Relaxed structures: F-43m AlP(110) on F-43m BAs(110)

3 cells of AlP(110) on 4 of BAs(110), with [1-1-2] along [1-10]; the film is strained by +1.0% and +1.0% in the plane and −0.5% along its normal. The learned potential PET-MAD placed the film on the substrate, for up to three pairs of terminations. DFT then relaxed up to 6 Å on each side of the interface, with the rest of the substrate held and the rest of the film rigid, and the same atoms of each slab alone.

The interface (30 Al, 56 As, 56 B and 30 P atoms), relaxed in r2SCAN+rVV10:
172
Lattice="6.7606 0 0 0 9.5609 0 0 0 56" pbc="T T F"
As 3.377 1.116 7.292
As 6.757 1.116 7.292
As 3.377 5.897 7.292
As 6.757 5.897 7.292
B 1.687 2.119 7.819
B 5.068 2.119 7.819
B 1.687 6.899 7.819
B 5.068 6.899 7.819
As 1.69 3.611 9.134
As 5.07 3.611 9.134
B 3.379 4.776 9.118
B 6.76 4.776 9.118
As 1.69 8.392 9.134
As 5.07 8.392 9.134
B 3.379 9.556 9.118
B 6.76 9.556 9.118
As 0.003 1.188 10.82
As 3.383 1.188 10.82
B 1.693 2.383 10.836
B 5.073 2.383 10.836
As 0.003 5.969 10.82
As 3.383 5.969 10.82
B 1.693 7.164 10.836
B 5.073 7.164 10.836
B 0 0 12.512
B 3.38 0 12.512
As 1.69 3.585 12.512
As 5.07 3.585 12.512
B 0 4.78 12.512
B 3.38 4.78 12.512
As 1.69 8.366 12.512
As 5.07 8.366 12.512
As 0 1.195 14.202
As 3.38 1.195 14.202
B 1.69 2.39 14.202
B 5.07 2.39 14.202
As 0 5.976 14.202
As 3.38 5.976 14.202
B 1.69 7.171 14.202
B 5.07 7.171 14.202
B 0 0 15.892
B 3.38 0 15.892
As 1.69 3.585 15.892
As 5.07 3.585 15.892
B 0 4.78 15.892
B 3.38 4.78 15.892
As 1.69 8.366 15.892
As 5.07 8.366 15.892
As 0 1.195 17.582
As 3.38 1.195 17.582
B 1.69 2.39 17.582
B 5.07 2.39 17.582
As 0 5.976 17.582
As 3.38 5.976 17.582
B 1.69 7.171 17.582
B 5.07 7.171 17.582
B 0 0 19.273
B 3.38 0 19.273
As 1.69 3.585 19.273
As 5.07 3.585 19.273
B 0 4.78 19.273
B 3.38 4.78 19.273
As 1.69 8.366 19.273
As 5.07 8.366 19.273
As 0 1.195 20.963
As 3.38 1.195 20.963
B 1.69 2.39 20.963
B 5.07 2.39 20.963
As 0 5.976 20.963
As 3.38 5.976 20.963
B 1.69 7.171 20.963
B 5.07 7.171 20.963
B 0 0 22.653
B 3.38 0 22.653
As 1.69 3.585 22.653
As 5.07 3.585 22.653
B 0 4.78 22.653
B 3.38 4.78 22.653
As 1.69 8.366 22.653
As 5.07 8.366 22.653
As 0 1.195 24.343
As 3.38 1.195 24.343
B 1.69 2.39 24.343
B 5.07 2.39 24.343
As 0 5.976 24.343
As 3.38 5.976 24.343
B 1.69 7.171 24.343
B 5.07 7.171 24.343
B 3.371 0.006 26.025
As 1.685 3.591 26.034
As 5.087 3.567 26.029
B 3.4 4.748 26.03
B 6.75 4.772 26.011
As 1.687 8.373 25.991
As 5.065 8.385 26.045
B 0.001 0.021 26.08
B 1.707 7.055 27.529
As 3.366 1.287 27.727
B 5.084 2.379 27.747
As 3.392 5.943 27.713
As 6.738 5.975 27.683
B 5.054 7.162 27.698
As 0.036 1.207 27.839
B 1.666 2.467 27.764
B 3.448 9.286 28.924
As 1.754 8.181 29.177
As 5.021 3.678 29.348
B 6.682 4.919 29.409
As 1.604 3.689 29.465
B 3.296 4.879 29.533
As 5.147 8.355 29.476
B 0.168 9.447 29.479
P 3.515 5.933 31.247
P 0.949 0.145 31.343
Al 5.88 5.508 31.329
Al 3.088 8.303 31.274
Al 0.993 2.434 31.487
P 5.514 3.097 31.535
P 4.301 9.301 33.137
Al 2.288 5.404 33.216
Al 6.608 8.706 33.198
Al 4.286 2.114 33.259
P 0.089 6.338 33.272
P 2.153 3.072 33.381
P 5.517 3.021 35.112
Al 5.597 5.432 35.108
Al 3.268 8.595 35.149
P 1.021 9.415 35.144
Al 0.98 2.215 35.213
P 3.357 6.227 35.155
Al 4.417 2.231 37.069
P 2.173 3.034 37.069
Al 2.163 5.418 37.069
P 6.68 6.221 37.069
Al 6.67 8.605 37.069
P 4.427 9.408 37.069
Al 1.037 2.231 38.991
P 5.554 3.034 38.992
Al 5.544 5.418 38.991
P 3.3 6.221 38.992
Al 3.29 8.605 38.991
P 1.046 9.408 38.992
Al 4.417 2.231 40.914
P 2.173 3.034 40.914
Al 2.163 5.418 40.914
P 6.68 6.221 40.914
Al 6.67 8.605 40.914
P 4.427 9.408 40.914
Al 1.037 2.231 42.836
P 5.554 3.034 42.837
Al 5.544 5.418 42.836
P 3.3 6.221 42.837
Al 3.29 8.605 42.836
P 1.046 9.408 42.837
Al 4.408 2.221 44.736
Al 2.154 5.408 44.736
Al 6.661 8.595 44.736
P 2.154 3.018 44.771
P 6.661 6.205 44.771
P 4.408 9.392 44.771
P 5.553 3.031 46.671
P 3.3 6.218 46.671
P 1.046 9.405 46.671
Al 1.036 2.228 46.752
Al 5.543 5.415 46.752
Al 3.29 8.602 46.752
Al 4.084 1.992 48.155
Al 1.831 5.179 48.155
Al 6.338 8.366 48.155
P 2.062 2.953 48.754
P 6.569 6.14 48.754
P 4.316 9.327 48.754

The strained slab of F-43m AlP(110) alone (30 Al and 30 P atoms), relaxed in r2SCAN+rVV10:
60
Lattice="6.7606 0 0 0 9.5609 0 0 0 30.72" pbc="T T F"
P 5.437 2.992 6.558
P 3.184 6.179 6.559
P 0.93 9.367 6.557
Al 0.698 2.035 7.154
Al 5.205 5.221 7.154
Al 2.952 8.407 7.154
Al 4.413 2.265 8.561
P 2.167 3.067 8.645
Al 2.159 5.45 8.561
P 6.676 6.255 8.645
Al 6.667 8.638 8.561
P 4.422 9.442 8.645
P 5.528 3.057 10.543
P 3.275 6.244 10.543
P 1.022 9.431 10.542
Al 1.019 2.259 10.579
Al 5.527 5.447 10.579
Al 3.274 8.634 10.579
Al 4.41 2.268 12.478
P 2.167 3.071 12.478
Al 2.157 5.455 12.478
P 6.674 6.258 12.478
Al 6.664 8.642 12.478
P 4.42 9.445 12.478
Al 1.03 2.268 14.4
P 5.547 3.071 14.4
Al 5.537 5.455 14.4
P 3.293 6.258 14.4
Al 3.283 8.642 14.4
P 1.04 9.445 14.4
Al 4.41 2.268 16.323
P 2.167 3.071 16.323
Al 2.157 5.455 16.323
P 6.674 6.258 16.323
Al 6.664 8.642 16.323
P 4.42 9.445 16.323
Al 1.03 2.268 18.245
P 5.547 3.071 18.245
Al 5.537 5.455 18.245
P 3.293 6.258 18.245
Al 3.283 8.642 18.245
P 1.04 9.445 18.245
Al 4.401 2.258 20.145
Al 2.147 5.445 20.145
Al 6.654 8.632 20.145
P 2.148 3.055 20.18
P 6.655 6.242 20.18
P 4.401 9.429 20.18
P 5.547 3.068 22.079
P 3.293 6.255 22.079
P 1.04 9.442 22.079
Al 1.03 2.265 22.16
Al 5.537 5.452 22.16
Al 3.283 8.639 22.16
Al 4.078 2.029 23.564
Al 1.824 5.216 23.564
Al 6.331 8.403 23.564
P 2.055 2.99 24.163
P 6.562 6.176 24.163
P 4.309 9.364 24.163
